Relaxed structures from a DFT study of the L12 Al3Sc(111) / 4 atomic planes of bcc Ta(110) / L12 Al3Sc(111) junction

They can include metastable forms and reference structures, such as a clean host or a free molecule. Learned potentials proposed many of the starting structures, and made any amorphous part.

The stack (120 Al, 40 Sc and 60 Ta atoms), relaxed in r2SCAN under constraints:
220
Lattice="5.6797 0 0 -0.3321 20.3927 0 0 0 44" pbc="T T F"
Al 1.398 0.84 6.5
Al 4.238 0.84 6.5
Al 2.777 3.389 6.5
Sc 5.617 3.389 6.5
Al 1.315 5.938 6.5
Al 4.155 5.938 6.5
Sc 2.694 8.488 6.5
Al 5.534 8.488 6.5
Al 1.232 11.037 6.5
Al 4.072 11.037 6.5
Al 2.611 13.586 6.5
Sc 5.45 13.586 6.5
Al 1.149 16.135 6.5
Al 3.989 16.135 6.5
Sc 2.528 18.684 6.5
Al 5.367 18.684 6.5
Sc 2.806 1.692 8.859
Al 5.646 1.692 8.859
Al 1.344 4.241 8.859
Al 4.184 4.241 8.859
Al 2.723 6.79 8.859
Sc 5.563 6.79 8.859
Al 1.261 9.339 8.859
Al 4.101 9.339 8.859
Sc 2.64 11.888 8.859
Al 5.48 11.888 8.859
Al 1.178 14.437 8.859
Al 4.018 14.437 8.859
Al 2.557 16.986 8.859
Sc 5.397 16.986 8.859
Al 1.095 19.535 8.859
Al 3.935 19.535 8.859
Al 1.366 2.541 11.212
Al 4.204 2.538 11.215
Sc 2.752 5.097 11.238
Al 5.591 5.108 11.214
Al 1.298 7.642 11.193
Al 4.143 7.643 11.206
Al 2.685 10.217 11.232
Al 4.073 12.746 11.246
Sc 2.557 15.275 11.244
Al 5.42 15.272 11.231
Al 3.946 17.837 11.229
Al 2.493 20.376 11.244
Sc -0.152 10.196 11.251
Al 1.234 12.731 11.287
Al 1.101 17.821 11.288
Sc 5.336 20.369 11.269
Al 4.013 16.125 13.423
Al -0.118 8.461 13.545
Sc 2.691 8.464 13.537
Al 1.396 0.863 13.609
Al 4.256 0.859 13.584
Al 2.751 3.418 13.573
Sc 5.576 3.438 13.556
Al 1.326 5.932 13.566
Al 4.139 5.964 13.622
Al 4.092 11.058 13.59
Al 1.242 11.002 13.671
Sc -0.127 13.574 13.733
Al 2.692 13.621 13.683
Sc 2.529 18.722 13.673
Al 5.343 18.663 13.729
Al 1.166 16.16 13.772
Al 4.158 9.303 15.695
Sc 2.939 1.719 15.874
Al 0.031 1.881 15.888
Al 1.28 4.217 15.913
Sc 0.02 6.777 15.909
Al 3.978 4.437 16.046
Sc 2.716 11.88 16.016
Sc 4.734 16.716 15.972
Al 1.384 9.232 16.079
Al 0.899 19.87 16.126
Al 2.855 6.916 16.225
Al 1.758 14.697 16.21
Al 3.902 19.49 16.206
Al -0.067 11.463 16.336
Al 1.793 17.425 16.31
Al 4.811 13.908 16.493
Ta 5.43 0.797 18.328
Ta 5.21 3.603 18.304
Ta 2.06 5.081 18.354
Ta 4.441 9.103 18.353
Ta -0.014 18.489 18.401
Ta 2.357 2.331 18.474
Ta 4.617 6.343 18.512
Ta 0.434 15.805 18.478
Ta 2.467 19.942 18.48
Ta 1.536 7.754 18.552
Ta 1.445 10.485 18.563
Ta 0.939 13.109 18.57
Ta 3.394 14.524 18.611
Ta 3.154 17.219 18.592
Ta 4.028 11.839 18.681
Ta 1.355 0.215 20.732
Ta 3.987 1.564 20.686
Ta 0.931 2.949 20.669
Ta 3.602 4.311 20.694
Ta 0.568 5.69 20.776
Ta 3.19 7.034 20.823
Ta 0.149 8.419 20.849
Ta 4.605 16.537 20.843
Ta 1.518 17.898 20.81
Ta 4.116 19.255 20.795
Ta 2.852 9.746 20.865
Ta 5.046 13.822 20.93
Ta 1.961 15.189 20.879
Ta 5.48 11.12 20.962
Ta 2.407 12.459 20.96
Ta 5.524 0.917 23.043
Ta 2.484 2.28 23.014
Ta 5.09 3.619 23.011
Ta 2.038 4.992 23.108
Ta 4.741 6.319 23.125
Ta -0.047 18.594 23.13
Ta 2.597 19.942 23.094
Ta 1.7 7.705 23.151
Ta 4.322 9.049 23.197
Ta 3.536 14.523 23.241
Ta 0.442 15.876 23.178
Ta 3.04 17.233 23.164
Ta 1.288 10.427 23.279
Ta 3.959 11.789 23.304
Ta 0.904 13.175 23.287
Ta 0.862 2.9 25.292
Ta 1.497 0.214 25.362
Ta 3.951 1.63 25.403
Ta 3.445 4.254 25.41
Ta 3.354 6.985 25.421
Ta 1.404 17.912 25.381
Ta 0.273 8.396 25.462
Ta 2.533 12.407 25.501
Ta 2.093 15.188 25.492
Ta 4.124 19.326 25.495
Ta 0.447 5.635 25.62
Ta 2.831 9.657 25.619
Ta 5.14 13.942 25.646
Ta 4.572 16.643 25.571
Ta 5.36 11.136 25.669
Al 0.08 0.832 27.479
Al 4.959 3.277 27.636
Al 2.037 7.824 27.749
Al 2.765 17.708 27.663
Al 3.133 0.043 27.763
Al 3.66 15.264 27.848
Al 0.658 15.644 27.766
Al 3.509 5.508 27.894
Al 0.914 10.304 27.927
Sc 2.175 2.859 27.957
Sc -0.177 18.416 28.001
Sc 4.872 7.963 28.064
Al 3.612 10.524 28.06
Al 4.861 12.859 28.085
Sc 1.953 13.022 28.1
Al 0.735 5.437 28.278
Sc 5.02 1.167 30.24
Al 4.897 16.47 30.244
Al 3.394 18.973 30.201
Al 2.201 1.12 30.29
Al 3.651 3.738 30.301
Sc 2.031 16.411 30.3
Al 0.8 3.683 30.383
Sc 2.202 6.276 30.435
Al 5.01 6.279 30.428
Al 0.753 8.777 30.351
Al 3.566 8.808 30.407
Al 2.141 11.323 30.4
Sc 4.996 11.303 30.417
Al 0.636 13.881 30.389
Al 3.496 13.877 30.365
Al 0.548 19.008 30.55
Al 0.819 1.994 32.727
Al 3.658 2.009 32.686
Al 2.207 4.523 32.741
Sc 5.044 4.545 32.722
Sc 2.14 9.644 32.735
Al 2.066 14.757 32.729
Sc 4.904 14.764 32.704
Al 0.614 17.296 32.744
Al 3.459 17.312 32.684
Sc 2.003 19.858 32.728
Al 4.82 19.861 32.742
Al 0.749 7.097 32.767
Al 3.594 7.099 32.78
Al 4.98 9.632 32.758
Al 0.688 12.203 32.757
Al 3.526 12.2 32.76
Al 0.874 0.303 35.113
Al 3.713 0.303 35.113
Sc 2.252 2.852 35.113
Al 5.092 2.852 35.113
Al 0.791 5.401 35.113
Al 3.63 5.401 35.113
Al 2.169 7.95 35.113
Sc 5.009 7.95 35.113
Al 0.708 10.499 35.113
Al 3.547 10.499 35.113
Sc 2.086 13.048 35.113
Al 4.926 13.048 35.113
Al 0.625 15.597 35.113
Al 3.464 15.597 35.113
Al 2.003 18.147 35.113
Sc 4.843 18.147 35.113
Al 2.281 1.155 37.472
Sc 5.121 1.155 37.472
Al 0.82 3.704 37.472
Al 3.66 3.704 37.472
Sc 2.198 6.253 37.472
Al 5.038 6.253 37.472
Al 0.737 8.802 37.472
Al 3.577 8.802 37.472
Al 2.115 11.351 37.472
Sc 4.955 11.351 37.472
Al 0.654 13.9 37.472
Al 3.494 13.9 37.472
Sc 2.032 16.449 37.472
Al 4.872 16.449 37.472
Al 0.571 18.998 37.472
Al 3.411 18.998 37.472

The stack (120 Al, 40 Sc and 60 Ta atoms), relaxed in r2SCAN under constraints:
220
Lattice="5.6797 0 0 -0.3321 20.3927 0 0 0 44" pbc="T T F"
Al 1.398 0.84 6.5
Al 4.238 0.84 6.5
Al 2.777 3.389 6.5
Sc 5.617 3.389 6.5
Al 1.315 5.938 6.5
Al 4.155 5.938 6.5
Sc 2.694 8.488 6.5
Al 5.534 8.488 6.5
Al 1.232 11.037 6.5
Al 4.072 11.037 6.5
Al 2.611 13.586 6.5
Sc 5.45 13.586 6.5
Al 1.149 16.135 6.5
Al 3.989 16.135 6.5
Sc 2.528 18.684 6.5
Al 5.367 18.684 6.5
Sc 2.806 1.692 8.859
Al 5.646 1.692 8.859
Al 1.344 4.241 8.859
Al 4.184 4.241 8.859
Al 2.723 6.79 8.859
Sc 5.563 6.79 8.859
Al 1.261 9.339 8.859
Al 4.101 9.339 8.859
Sc 2.64 11.888 8.859
Al 5.48 11.888 8.859
Al 1.178 14.437 8.859
Al 4.018 14.437 8.859
Al 2.557 16.986 8.859
Sc 5.397 16.986 8.859
Al 1.095 19.535 8.859
Al 3.935 19.535 8.859
Al 1.367 2.54 11.212
Al 4.204 2.538 11.215
Sc 2.753 5.095 11.237
Al 5.592 5.107 11.213
Al 1.298 7.641 11.195
Al 4.144 7.642 11.206
Al 2.687 10.216 11.231
Al 4.075 12.746 11.244
Sc 2.561 15.277 11.245
Al 5.421 15.275 11.236
Al 3.949 17.837 11.232
Al 2.492 20.377 11.242
Sc -0.15 10.195 11.25
Al 1.236 12.731 11.286
Al 1.104 17.824 11.281
Sc 5.334 20.372 11.265
Al 4.007 16.121 13.439
Al -0.117 8.464 13.548
Sc 2.693 8.464 13.54
Al 1.394 0.861 13.602
Al 4.248 0.862 13.587
Al 2.75 3.415 13.573
Sc 5.578 3.435 13.554
Al 1.326 5.932 13.561
Al 4.14 5.961 13.621
Al 4.097 11.053 13.591
Al 1.246 11.002 13.669
Sc -0.125 13.572 13.732
Al 2.693 13.61 13.673
Sc 2.53 18.719 13.67
Al 5.343 18.67 13.705
Al 1.165 16.159 13.752
Al 4.149 9.303 15.713
Sc 2.905 1.72 15.883
Al 0.004 1.856 15.87
Al 1.282 4.217 15.9
Sc 0.023 6.776 15.901
Al 3.99 4.42 16.049
Sc 2.726 11.885 16.012
Sc 4.813 16.75 15.961
Al 1.372 9.23 16.076
Al 0.922 19.837 16.106
Al 2.858 6.9 16.2
Al 1.766 14.69 16.197
Al 3.931 19.508 16.193
Al -0.055 11.472 16.326
Al 1.869 17.412 16.307
Al 4.82 13.923 16.49
Ta 5.509 0.791 18.332
Ta 5.276 3.598 18.29
Ta 2.104 5.069 18.332
Ta 4.494 9.09 18.366
Ta 0.042 18.487 18.4
Ta 2.459 2.323 18.515
Ta 4.653 6.332 18.502
Ta 1.577 7.747 18.543
Ta 0.47 15.806 18.476
Ta 2.514 19.942 18.471
Ta 1.477 10.485 18.56
Ta 0.958 13.108 18.565
Ta 3.407 14.526 18.613
Ta 3.218 17.226 18.593
Ta 4.053 11.833 18.665
Ta 1.411 0.214 20.744
Ta 4.058 1.564 20.715
Ta 1.003 2.952 20.674
Ta 3.679 4.307 20.69
Ta 0.61 5.677 20.75
Ta 3.212 7.017 20.817
Ta 0.186 8.402 20.843
Ta 4.67 16.542 20.843
Ta 1.577 17.907 20.806
Ta 4.163 19.258 20.779
Ta 2.897 9.736 20.885
Ta -0.163 11.106 20.931
Ta 2.43 12.445 20.944
Ta 5.055 13.803 20.922
Ta 1.987 15.193 20.9
Ta 2.589 2.28 23.027
Ta 5.208 3.637 23.026
Ta 5.568 0.927 23.065
Ta 2.133 4.968 23.089
Ta 4.732 6.309 23.13
Ta 3.116 17.253 23.132
Ta 0.029 18.603 23.112
Ta 2.625 19.951 23.113
Ta 1.721 7.655 23.157
Ta 4.337 9.049 23.217
Ta 3.507 14.521 23.232
Ta 0.509 15.867 23.197
Ta 1.36 10.407 23.276
Ta 3.974 11.785 23.265
Ta 0.889 13.14 23.255
Ta 1.17 2.996 25.28
Ta 0.148 8.4 25.347
Ta 1.3 0.307 25.403
Ta 0.476 5.66 25.439
Ta 1.631 17.987 25.374
Ta 4.085 1.561 25.48
Ta 3.696 4.224 25.499
Ta 2.315 12.421 25.509
Ta 4.912 13.845 25.485
Ta 4.751 16.625 25.475
Ta 4.208 19.259 25.465
Ta 3.158 6.895 25.59
Ta 2.942 9.679 25.677
Ta 5.452 11.136 25.663
Ta 2.143 15.205 25.652
Al 2.344 20.068 27.541
Al 5.544 3.095 27.61
Al 1.866 5.256 27.744
Al 3.206 17.612 27.695
Al 5.303 0.39 27.819
Al 4.546 5.517 27.833
Al 0.46 12.98 27.82
Al 1.614 10.511 27.92
Al 4.62 15.344 27.93
Sc 2.802 2.527 27.985
Sc 0.461 7.841 28.033
Sc 0.305 17.996 27.999
Al 3.25 7.94 28.082
Al 4.56 10.335 28.082
Sc 3.301 12.892 28.099
Al 1.724 15.416 28.276
Al 4.768 1.878 30.219
Sc 0.46 4.425 30.27
Al 3.274 4.391 30.26
Al 4.665 6.961 30.341
Al 4.519 17.107 30.327
Al 0.291 19.711 30.318
Sc 3.153 19.676 30.257
Al 1.83 6.97 30.352
Al 0.346 9.508 30.385
Sc 3.173 9.531 30.409
Al 4.604 12.03 30.418
Al 1.736 12.06 30.357
Sc 0.284 14.567 30.448
Al 3.154 14.57 30.438
Al 1.692 17.156 30.397
Al 1.93 1.834 30.493
Sc 0.495 0.993 32.717
Al 3.352 0.997 32.722
Al 1.881 3.549 32.722
Al 4.717 3.541 32.682
Al 0.419 6.085 32.714
Sc 3.26 6.085 32.691
Al 1.799 8.635 32.745
Al 4.644 8.636 32.747
Sc 0.35 11.191 32.732
Al 0.282 16.317 32.747
Sc 3.125 16.296 32.729
Al 4.513 18.837 32.692
Al 1.675 18.852 32.732
Al 3.189 11.202 32.756
Al 1.738 13.741 32.769
Al 4.573 13.741 32.78
Al 1.948 0.146 35.107
Al 4.787 0.146 35.107
Al 0.486 2.695 35.107
Sc 3.326 2.695 35.107
Al 1.865 5.244 35.107
Al 4.704 5.244 35.107
Sc 0.403 7.793 35.107
Al 3.243 7.793 35.107
Al 1.781 10.342 35.107
Al 4.621 10.342 35.107
Al 0.32 12.891 35.107
Sc 3.16 12.891 35.107
Al 1.698 15.441 35.107
Al 4.538 15.441 35.107
Sc 0.237 17.99 35.107
Al 3.077 17.99 35.107
Al 1.918 1.844 37.466
Al 4.758 1.844 37.466
Sc 0.457 4.393 37.466
Al 3.297 4.393 37.466
Al 1.835 6.942 37.466
Al 4.675 6.942 37.466
Al 0.374 9.491 37.466
Sc 3.214 9.491 37.466
Al 1.752 12.04 37.466
Al 4.592 12.04 37.466
Sc 0.291 14.589 37.466
Al 3.131 14.589 37.466
Al 1.669 17.138 37.466
Al 4.509 17.138 37.466
Al 0.208 19.687 37.466
Sc 3.048 19.687 37.466

The stack (120 Al, 40 Sc and 60 Ta atoms), relaxed in r2SCAN under constraints:
220
Lattice="5.6797 0 0 -0.3321 20.3927 0 0 0 44" pbc="T T F"
Al 1.398 0.84 6.5
Al 4.238 0.84 6.5
Al 2.777 3.389 6.5
Sc 5.617 3.389 6.5
Al 1.315 5.938 6.5
Al 4.155 5.938 6.5
Sc 2.694 8.488 6.5
Al 5.534 8.488 6.5
Al 1.232 11.037 6.5
Al 4.072 11.037 6.5
Al 2.611 13.586 6.5
Sc 5.45 13.586 6.5
Al 1.149 16.135 6.5
Al 3.989 16.135 6.5
Sc 2.528 18.684 6.5
Al 5.367 18.684 6.5
Sc 2.806 1.692 8.859
Al 5.646 1.692 8.859
Al 1.344 4.241 8.859
Al 4.184 4.241 8.859
Al 2.723 6.79 8.859
Sc 5.563 6.79 8.859
Al 1.261 9.339 8.859
Al 4.101 9.339 8.859
Sc 2.64 11.888 8.859
Al 5.48 11.888 8.859
Al 1.178 14.437 8.859
Al 4.018 14.437 8.859
Al 2.557 16.986 8.859
Sc 5.397 16.986 8.859
Al 1.095 19.535 8.859
Al 3.935 19.535 8.859
Al 1.366 2.539 11.214
Al 4.204 2.537 11.218
Sc 2.753 5.095 11.238
Al 5.592 5.106 11.215
Al 1.298 7.64 11.194
Al 4.143 7.641 11.206
Al 2.686 10.216 11.231
Al 4.074 12.746 11.246
Sc 2.558 15.276 11.245
Al 5.42 15.272 11.232
Al 3.945 17.839 11.231
Al 2.492 20.376 11.246
Sc -0.151 10.195 11.25
Al 1.235 12.731 11.286
Al 1.101 17.822 11.289
Sc 5.334 20.37 11.273
Al 4.015 16.125 13.424
Al -0.116 8.461 13.547
Sc 2.693 8.462 13.538
Al 1.393 0.863 13.615
Al 4.25 0.861 13.594
Al 2.75 3.416 13.577
Sc 5.576 3.435 13.559
Al 1.326 5.93 13.564
Al 4.14 5.961 13.624
Al 4.095 11.055 13.592
Al 1.244 11.001 13.666
Sc -0.125 13.573 13.732
Al 2.695 13.622 13.684
Sc 2.528 18.721 13.676
Al 5.342 18.665 13.733
Al 1.166 16.161 13.773
Al 4.155 9.303 15.701
Sc 2.92 1.728 15.89
Al 0.014 1.869 15.89
Al 1.28 4.219 15.907
Sc 0.023 6.778 15.905
Sc 2.712 11.877 16.012
Sc 4.733 16.72 15.974
Al 3.989 4.43 16.051
Al 1.385 9.225 16.073
Al 0.905 19.864 16.133
Al 2.862 6.905 16.221
Al 1.755 14.694 16.211
Al 3.908 19.503 16.203
Al -0.069 11.462 16.319
Al 1.795 17.422 16.313
Al 4.803 13.907 16.489
Ta 5.449 0.784 18.339
Ta 5.239 3.58 18.307
Ta 2.091 5.047 18.346
Ta 4.444 9.069 18.356
Ta -0.012 18.477 18.407
Ta 2.398 2.298 18.516
Ta 4.64 6.312 18.507
Ta 1.55 7.729 18.549
Ta 0.425 15.792 18.479
Ta 2.478 19.919 18.489
Ta 1.433 10.465 18.556
Ta 0.927 13.091 18.566
Ta 3.386 14.504 18.612
Ta 3.151 17.199 18.594
Ta 4.019 11.811 18.666
Ta 4.018 1.538 20.717
Ta 0.967 2.926 20.692
Ta 3.647 4.282 20.706
Ta 1.374 0.197 20.759
Ta 0.605 5.664 20.771
Ta 3.213 7.002 20.813
Ta 0.157 8.391 20.843
Ta 4.594 16.52 20.847
Ta 1.515 17.879 20.812
Ta 4.12 19.236 20.808
Ta 2.846 9.716 20.851
Ta 5.465 11.094 20.943
Ta 2.39 12.437 20.94
Ta 5.029 13.801 20.922
Ta 1.945 15.174 20.88
Ta 2.528 2.251 23.044
Ta 5.156 3.587 23.034
Ta 5.562 0.887 23.086
Ta 2.098 4.963 23.113
Ta 4.778 6.292 23.116
Ta 1.727 7.67 23.137
Ta -0.058 18.578 23.126
Ta 2.604 19.918 23.132
Ta 4.316 9.025 23.182
Ta 3.51 14.501 23.234
Ta 0.426 15.864 23.185
Ta 3.019 17.211 23.162
Ta 1.278 10.396 23.256
Ta 3.934 11.765 23.27
Ta 0.858 13.156 23.265
Ta 0.932 2.898 25.323
Ta 1.52 0.197 25.423
Ta 3.541 4.214 25.391
Ta 3.391 6.951 25.436
Ta 0.274 8.393 25.432
Ta 2.453 12.382 25.422
Ta 1.354 17.871 25.374
Ta 4.035 1.585 25.474
Ta 2.057 15.143 25.513
Ta 4.13 19.292 25.513
Ta 0.56 5.642 25.592
Ta 2.819 9.633 25.582
Ta 5.076 13.91 25.623
Ta 4.524 16.611 25.558
Ta 5.321 11.118 25.672
Al 5.003 3.199 27.653
Al 2.046 7.781 27.726
Al 3.26 0.09 27.751
Al 0.255 0.674 27.751
Al 0.674 15.554 27.808
Al 2.531 17.805 27.765
Al 3.556 5.434 27.904
Al 0.899 10.288 27.883
Al 3.637 15.348 27.875
Sc 2.213 2.835 27.963
Al 3.685 10.486 28.041
Sc 5.279 18.218 28.021
Sc 4.895 7.904 28.054
Al 4.965 12.767 28.093
Sc 2.068 12.976 28.073
Al 0.78 5.379 28.254
Al 0.769 1.937 30.303
Al 3.625 1.889 30.271
Sc 2.168 9.521 30.35
Al 3.531 17.195 30.281
Sc 1.88 19.739 30.285
Al 4.739 19.798 30.318
Al 2.165 4.444 30.39
Sc 4.979 4.459 30.404
Al 0.71 7.029 30.417
Al 3.538 6.978 30.357
Al 5.002 9.548 30.378
Al 0.726 12.075 30.395
Al 3.542 12.09 30.383
Sc 4.985 14.621 30.354
Al 2.139 14.662 30.35
Al 0.69 17.135 30.352
Al 2.242 1.061 32.693
Sc 5.077 1.058 32.679
Al 0.788 3.593 32.737
Al 3.619 3.587 32.746
Sc 2.178 6.143 32.725
Al 5.014 6.157 32.746
Al 0.738 8.695 32.747
Al 3.578 8.692 32.735
Al 2.128 11.237 32.743
Sc 4.969 11.24 32.721
Al 0.682 13.789 32.734
Al 3.518 13.795 32.731
Sc 2.062 16.343 32.694
Al 4.902 16.35 32.714
Al 0.556 18.901 32.714
Al 3.396 18.899 32.695
Al 0.863 0.196 35.101
Al 3.703 0.196 35.101
Sc 2.241 2.745 35.101
Al 5.081 2.745 35.101
Al 0.78 5.294 35.101
Al 3.62 5.294 35.101
Al 2.158 7.843 35.101
Sc 4.998 7.843 35.101
Al 0.697 10.392 35.101
Al 3.537 10.392 35.101
Sc 2.075 12.941 35.101
Al 4.915 12.941 35.101
Al 0.614 15.49 35.101
Al 3.454 15.49 35.101
Al 1.992 18.039 35.101
Sc 4.832 18.039 35.101
Al 0.834 1.893 37.459
Al 3.674 1.893 37.459
Al 2.212 4.442 37.459
Sc 5.052 4.442 37.459
Al 0.751 6.991 37.459
Al 3.591 6.991 37.459
Sc 2.129 9.54 37.459
Al 4.969 9.54 37.459
Al 0.668 12.089 37.459
Al 3.507 12.089 37.459
Al 2.046 14.638 37.459
Sc 4.886 14.638 37.459
Al 0.585 17.188 37.459
Al 3.424 17.188 37.459
Sc 1.963 19.737 37.459
Al 4.803 19.737 37.459

One of the parted halves (60 Al, 20 Sc and 60 Ta atoms), relaxed in r2SCAN with the first 32 atoms held:
140
Lattice="5.6797 0 0 -0.3321 20.3927 0 0 0 44" pbc="T T F"
Al 1.398 0.84 6.5
Al 4.238 0.84 6.5
Al 2.777 3.389 6.5
Sc 5.617 3.389 6.5
Al 1.315 5.938 6.5
Al 4.155 5.938 6.5
Sc 2.694 8.488 6.5
Al 5.534 8.488 6.5
Al 1.232 11.037 6.5
Al 4.072 11.037 6.5
Al 2.611 13.586 6.5
Sc 5.45 13.586 6.5
Al 1.149 16.135 6.5
Al 3.989 16.135 6.5
Sc 2.528 18.684 6.5
Al 5.367 18.684 6.5
Sc 2.806 1.692 8.859
Al 5.646 1.692 8.859
Al 1.344 4.241 8.859
Al 4.184 4.241 8.859
Al 2.723 6.79 8.859
Sc 5.563 6.79 8.859
Al 1.261 9.339 8.859
Al 4.101 9.339 8.859
Sc 2.64 11.888 8.859
Al 5.48 11.888 8.859
Al 1.178 14.437 8.859
Al 4.018 14.437 8.859
Al 2.557 16.986 8.859
Sc 5.397 16.986 8.859
Al 1.095 19.535 8.859
Al 3.935 19.535 8.859
Al 1.367 2.537 11.215
Al 4.204 2.536 11.218
Sc 2.753 5.092 11.237
Al 5.592 5.103 11.212
Al 1.298 7.64 11.189
Al 4.143 7.64 11.201
Sc -0.151 10.195 11.243
Al 2.686 10.216 11.225
Al 4.077 12.75 11.239
Sc 2.563 15.281 11.247
Al 5.422 15.281 11.239
Al 3.95 17.838 11.236
Al 2.492 20.377 11.246
Al 1.236 12.734 11.28
Al 1.106 17.827 11.283
Sc 5.333 20.373 11.27
Al -0.118 8.462 13.533
Sc 2.691 8.463 13.525
Al 4.004 16.126 13.454
Al 1.393 0.86 13.614
Al 4.243 0.865 13.599
Al 2.752 3.411 13.579
Sc 5.579 3.432 13.557
Al 1.328 5.929 13.556
Al 4.141 5.958 13.617
Al 4.094 11.054 13.576
Al 1.243 11.002 13.656
Sc -0.126 13.574 13.723
Al 2.692 13.61 13.661
Al 1.161 16.165 13.749
Sc 2.53 18.719 13.68
Al 5.343 18.674 13.705
Al 4.145 9.308 15.689
Sc 2.893 1.725 15.905
Al -0.006 1.852 15.878
Al 1.284 4.222 15.898
Sc 0.027 6.78 15.887
Al 4.003 4.415 16.049
Sc 2.721 11.886 15.988
Sc 4.843 16.781 15.97
Al 1.365 9.234 16.053
Al 0.924 19.826 16.119
Al 2.865 6.892 16.177
Al 1.737 14.686 16.174
Al 3.925 19.519 16.211
Al -0.061 11.488 16.298
Al 1.898 17.404 16.324
Al 4.793 13.94 16.466
Ta 5.298 3.592 18.298
Ta 2.133 5.057 18.326
Ta 4.519 9.103 18.326
Ta 5.52 0.796 18.354
Ta 0.057 18.502 18.434
Ta 4.682 6.333 18.488
Ta 1.612 7.749 18.517
Ta 1.472 10.504 18.525
Ta 0.95 13.132 18.539
Ta 0.48 15.83 18.481
Ta 2.521 19.952 18.504
Ta 2.488 2.318 18.554
Ta 4.044 11.855 18.629
Ta 3.398 14.563 18.597
Ta 3.225 17.266 18.63
Ta 4.083 1.557 20.745
Ta 1.016 2.95 20.702
Ta 3.703 4.305 20.691
Ta 0.656 5.686 20.735
Ta 1.428 0.217 20.782
Ta 3.265 7.029 20.767
Ta 0.207 8.419 20.784
Ta 2.903 9.745 20.81
Ta 4.179 19.256 20.835
Ta -0.164 11.132 20.885
Ta 2.436 12.478 20.892
Ta 5.054 13.827 20.884
Ta 1.982 15.209 20.887
Ta 4.655 16.552 20.873
Ta 1.576 17.913 20.861
Ta 5.607 0.911 23.111
Ta 2.571 2.279 23.074
Ta 5.216 3.633 23.057
Ta 2.168 4.986 23.082
Ta 4.797 6.34 23.083
Ta 1.753 7.701 23.11
Ta 4.39 9.069 23.147
Ta 1.353 10.429 23.184
Ta 3.97 11.794 23.218
Ta 0.91 13.154 23.241
Ta 3.528 14.512 23.23
Ta 0.469 15.878 23.22
Ta 3.097 17.24 23.218
Ta 0.039 18.598 23.189
Ta 2.648 19.954 23.165
Ta 4.093 1.612 25.348
Ta 1.051 2.965 25.319
Ta 3.684 4.307 25.325
Ta 0.639 5.666 25.326
Ta 3.286 7.011 25.347
Ta 1.455 0.263 25.384
Ta 0.237 8.372 25.374
Ta 2.862 9.725 25.406
Ta 5.497 11.094 25.43
Ta 1.562 17.939 25.434
Ta 4.185 19.293 25.415
Ta 2.449 12.454 25.458
Ta 5.06 13.832 25.46
Ta 2.001 15.196 25.45
Ta 4.619 16.565 25.455

One of the parted halves (60 Al and 20 Sc atoms), relaxed in r2SCAN with the first 32 atoms held:
80
Lattice="5.6797 0 0 -0.3321 20.3927 0 0 0 44" pbc="T T F"
Al 0.874 0.303 35.113
Al 3.713 0.303 35.113
Sc 2.252 2.852 35.113
Al 5.092 2.852 35.113
Al 0.791 5.401 35.113
Al 3.63 5.401 35.113
Al 2.169 7.95 35.113
Sc 5.009 7.95 35.113
Al 0.708 10.499 35.113
Al 3.547 10.499 35.113
Sc 2.086 13.048 35.113
Al 4.926 13.048 35.113
Al 0.625 15.597 35.113
Al 3.464 15.597 35.113
Al 2.003 18.147 35.113
Sc 4.843 18.147 35.113
Al 2.281 1.155 37.472
Sc 5.121 1.155 37.472
Al 0.82 3.704 37.472
Al 3.66 3.704 37.472
Sc 2.198 6.253 37.472
Al 5.038 6.253 37.472
Al 0.737 8.802 37.472
Al 3.577 8.802 37.472
Al 2.115 11.351 37.472
Sc 4.955 11.351 37.472
Al 0.654 13.9 37.472
Al 3.494 13.9 37.472
Sc 2.032 16.449 37.472
Al 4.872 16.449 37.472
Al 0.571 18.998 37.472
Al 3.411 18.998 37.472
Al 0.882 0.254 27.899
Al 3.686 0.274 27.882
Al 5.066 2.882 27.915
Al 0.763 5.372 27.881
Al 3.639 5.352 27.899
Al 2.144 7.98 27.915
Al 0.716 10.45 27.899
Al 3.52 10.471 27.882
Al 4.9 13.079 27.915
Al 3.473 15.549 27.899
Al 0.597 15.569 27.881
Al 1.978 18.176 27.915
Sc 2.231 2.827 28.051
Sc 4.988 7.925 28.051
Sc 2.065 13.023 28.051
Sc 4.822 18.122 28.051
Al 2.273 1.112 30.34
Al 0.789 3.709 30.341
Al 3.666 3.704 30.34
Al 5.03 6.21 30.34
Al 0.743 8.802 30.34
Al 3.546 8.807 30.341
Al 2.107 11.309 30.34
Al 0.623 13.905 30.341
Al 3.5 13.9 30.34
Al 4.864 16.407 30.34
Al 0.577 18.998 30.34
Al 3.38 19.003 30.341
Sc 5.113 1.145 30.401
Sc 2.19 6.243 30.401
Sc 4.947 11.341 30.401
Sc 2.024 16.439 30.401
Al 0.846 2 32.743
Al 3.678 2 32.742
Al 2.22 4.541 32.742
Sc 5.06 4.547 32.73
Al 0.755 7.098 32.742
Al 3.602 7.098 32.743
Sc 2.137 9.645 32.73
Al 4.977 9.64 32.742
Al 0.68 12.196 32.743
Al 3.512 12.196 32.742
Al 2.054 14.738 32.742
Sc 4.894 14.743 32.729
Al 0.589 17.294 32.742
Al 3.436 17.295 32.743
Sc 1.971 19.841 32.73
Al 4.811 19.836 32.742
